Relaxed point defects in Nb2AlC (P63/mmc)

Each is one defect in a periodic cell, named by the atoms that it adds and removes. Nearby atoms may have rearranged, and its site needn't be the most stable one. Unless it was free, the lattice is the bulk crystal's, which may come from another functional.

One Al vacancy (Al17C18Nb36), relaxed in PBEsol:
71
Lattice="-9.2773 0 0 4.6387 -8.0344 0 0 0 13.846" pbc="T T T"
C -1.566 -8.023 0.028
C 1.566 -8.023 0.028
C -3.089 -5.354 0.008
C 0 -5.358 0.008
C 3.089 -5.354 0.008
C -7.73 -2.677 0.008
C -4.639 -2.701 0.028
C -1.548 -2.677 0.008
C 0 -0.004 0.008
Nb -3.096 -7.14 1.229
Nb 0 -7.138 1.234
Nb 3.096 -7.14 1.229
Nb -4.639 -4.467 1.229
Nb -1.546 -4.464 1.228
Nb 1.546 -4.464 1.228
Nb -6.188 -1.787 1.234
Nb -3.089 -1.787 1.234
Nb 0 -1.785 1.228
Al -1.596 -6.256 3.461
Al 1.596 -6.256 3.461
Al -6.154 -3.61 3.461
Al -3.124 -3.61 3.461
Al 0 -3.571 3.461
Al -4.639 -0.893 3.461
Al -7.75 -0.846 3.461
Al -1.528 -0.846 3.461
Nb -3.096 -7.14 5.694
Nb 0 -7.138 5.689
Nb 3.096 -7.14 5.694
Nb -4.639 -4.467 5.694
Nb -1.546 -4.464 5.695
Nb 1.546 -4.464 5.695
Nb -6.188 -1.787 5.689
Nb -3.089 -1.787 5.689
Nb 0 -1.785 5.695
C -1.566 -8.023 6.895
C 1.566 -8.023 6.895
C -3.089 -5.354 6.915
C 0 -5.358 6.915
C 3.089 -5.354 6.915
C -7.73 -2.677 6.915
C -4.639 -2.701 6.895
C -1.548 -2.677 6.915
C 0 -0.004 6.915
Nb -4.639 -6.249 8.133
Nb -1.546 -6.249 8.141
Nb 1.546 -6.249 8.141
Nb -6.185 -3.571 8.141
Nb -3.092 -3.571 8.141
Nb 0 -3.571 8.14
Nb -7.731 -0.893 8.141
Nb -4.639 -0.893 8.121
Nb -1.546 -0.893 8.141
Al 0 -7.159 10.384
Al -3.098 -7.139 10.384
Al 3.098 -7.139 10.384
Al -4.639 -4.47 10.384
Al -1.548 -4.464 10.384
Al 1.548 -4.464 10.384
Al -6.17 -1.777 10.384
Al -3.108 -1.777 10.384
Al 0 -1.784 10.384
Nb -4.639 -6.249 12.636
Nb -1.546 -6.249 12.628
Nb 1.546 -6.249 12.628
Nb -6.185 -3.571 12.628
Nb -3.092 -3.571 12.628
Nb 0 -3.571 12.629
Nb -7.731 -0.893 12.628
Nb -4.639 -0.893 12.648
Nb -1.546 -0.893 12.628
